Relaxed structures: F-43m ScNiSb(110) on F-43m InAs(110)

1 cell of ScNiSb(110) on 1 of InAs(110), with [1-10] along [1-10]; the film is strained by +0.4% and +0.4% in the plane and −0.2% along its normal. The learned potential PET-MAD placed the film on the substrate, for up to three pairs of terminations. DFT then relaxed up to 6 Å on each side of the interface, with the rest of the substrate held and the rest of the film rigid, and the same atoms of each slab alone.

The interface (11 As, 11 In, 11 Ni, 11 Sb and 11 Sc atoms), relaxed in r2SCAN+rVV10:
55
Lattice="4.3047 0 0 0 6.0877 0 0 0 60.48" pbc="T T F"
As 2.158 1.722 7.529
In 0.003 0.433 8.261
In 2.162 3.034 9.84
As 0.009 4.554 9.963
In 0.003 0.021 12.115
As 2.156 1.553 12.056
In 2.152 3.044 14.232
As 0 4.566 14.232
In 0 0 16.384
As 2.152 1.522 16.384
In 2.152 3.044 18.537
As 0 4.566 18.537
In 0 0 20.689
As 2.152 1.522 20.689
In 2.152 3.044 22.841
As 0 4.566 22.841
In 0.001 0.045 24.942
As 2.154 1.558 25.034
As 0.003 4.537 27.037
In 2.155 3.016 27.263
In 0.003 6.045 29.111
As 2.156 1.697 29.548
Sc 0.005 1.565 31.533
Sb 0.005 4.535 31.542
Ni 2.157 3.027 31.551
Ni 0.005 0.037 33.644
Sc 2.158 4.593 33.64
Sb 2.158 1.541 33.663
Sc 0.005 1.556 35.788
Ni 2.158 3.072 35.785
Sb 0.005 4.594 35.784
Ni 0.007 0.032 37.921
Sb 2.158 1.549 37.921
Sc 2.158 4.597 37.921
Sc 0.005 1.553 40.061
Ni 2.159 3.076 40.061
Sb 0.006 4.593 40.061
Ni 0.007 0.032 42.201
Sb 2.158 1.549 42.201
Sc 2.158 4.597 42.201
Sc 0.005 1.553 44.341
Ni 2.159 3.076 44.341
Sb 0.006 4.593 44.341
Ni 0.007 0.032 46.481
Sb 2.158 1.549 46.481
Sc 2.158 4.597 46.481
Sc 0.007 1.557 48.601
Ni 2.159 3.078 48.599
Sb 0.006 4.596 48.602
Ni 0.008 0.041 50.715
Sb 2.158 1.543 50.73
Sc 2.161 4.606 50.761
Ni 2.162 3.171 52.707
Sc 0.006 1.593 52.805
Sb 0.007 4.62 53.007

The strained slab of F-43m ScNiSb(110) alone (11 Ni, 11 Sb and 11 Sc atoms), relaxed in r2SCAN+rVV10:
33
Lattice="4.3047 0 0 0 6.0877 0 0 0 35.84" pbc="T T F"
Sb 0.009 4.662 7.113
Sc 0.008 1.628 7.31
Ni 2.161 3.15 7.42
Sc 2.161 4.61 9.347
Ni 0.008 0.091 9.383
Sb 2.16 1.544 9.376
Sc 0.008 1.573 11.507
Ni 2.16 3.08 11.513
Sb 0.008 4.608 11.5
Ni 0.009 0.039 13.64
Sb 2.16 1.557 13.64
Sc 2.16 4.604 13.64
Sc 0.008 1.56 15.78
Ni 2.161 3.083 15.78
Sb 0.008 4.601 15.78
Ni 0.009 0.039 17.92
Sb 2.16 1.557 17.92
Sc 2.16 4.604 17.92
Sc 0.008 1.56 20.06
Ni 2.161 3.083 20.06
Sb 0.008 4.601 20.06
Ni 0.009 0.039 22.2
Sb 2.16 1.557 22.2
Sc 2.16 4.604 22.2
Sc 0.009 1.564 24.32
Ni 2.162 3.085 24.318
Sb 0.008 4.603 24.321
Ni 0.01 0.048 26.434
Sb 2.16 1.55 26.449
Sc 2.164 4.614 26.48
Ni 2.164 3.179 28.426
Sc 0.008 1.601 28.524
Sb 0.009 4.627 28.726
